Relaxed surfaces of TaAu2 (I4/mmm)

Miller indices refer to the conventional cell with roughly a = 3.3 Å, c = 28.6 Å. A slab's termination, or an adsorbate's site, needn't be the most stable one. Unless it was free, the lattice is the bulk crystal's, which may come from another functional.

A (001) slab (12 Au and 6 Ta atoms), relaxed in r2SCAN with the first 6 atoms held:
18
Lattice="4.834 0 0 0 4.834 0 0 0 26.9436" pbc="T T F"
Ta 2.417 0 11.971
Ta 0 2.417 11.971
Ta 0 0 13.506
Ta 2.417 2.417 13.506
Au 2.417 0 14.984
Au 0 2.417 14.984
Au 0.118 0 7.552
Au 2.299 2.417 7.552
Au 2.504 0 8.951
Au 4.747 2.417 8.951
Ta 0.03 0 10.462
Ta 2.387 2.417 10.462
Au 4.719 0 16.481
Au 2.532 2.417 16.481
Au 2.032 0 18.149
Au 0.385 2.417 18.149
Au 4.387 0 19.408
Au 2.863 2.417 19.408

A (001) slab (12 Au and 6 Ta atoms), relaxed in r2SCAN with the first 8 atoms held:
18
Lattice="3.4181 0 0 0 6.8362 0 0 0 28.45" pbc="T T F"
Au 1.709 1.709 11.96
Au 1.709 5.127 11.96
Ta 0 0 13.437
Ta 0 3.418 13.437
Ta 1.709 1.709 14.972
Ta 1.709 5.127 14.972
Ta 0 0 16.507
Ta 0 3.418 16.507
Au 0 0.003 7.82
Au 1.709 1.955 8.766
Au 1.709 4.889 8.773
Au 0 3.418 10.428
Au 0 0.001 10.524
Au 1.709 1.71 17.977
Au 1.709 5.127 17.988
Au 0 3.562 19.529
Au 0 6.692 19.53
Au 1.709 1.71 20.725

A (001) slab (18 Au and 9 Ta atoms), relaxed in r2SCAN:
27
Lattice="3.4181 0 0 0 10.2544 0 0 0 29.9446" pbc="T T F"
Au 0 10.253 7.874
Au 1.709 1.836 9.054
Au 1.709 8.417 9.057
Au 0 3.57 10.385
Au 0 6.682 10.385
Au 0 0.005 10.608
Au 1.709 5.124 11.942
Au 1.709 1.776 11.977
Au 1.709 8.483 11.972
Ta 0 3.457 13.443
Ta 0 6.796 13.443
Ta 0 0.006 13.457
Ta 1.709 1.709 14.972
Ta 1.709 5.131 14.985
Ta 1.709 8.542 14.96
Ta 0 3.413 16.488
Ta 0 6.876 16.501
Ta 0 10.215 16.501
Au 1.709 1.643 17.968
Au 1.709 5.19 17.972
Au 1.709 8.549 18.002
Au 0 3.413 19.336
Au 0 6.991 19.559
Au 0 10.103 19.56
Au 1.709 1.582 20.89
Au 1.709 5.255 20.888
Au 0 3.419 22.071
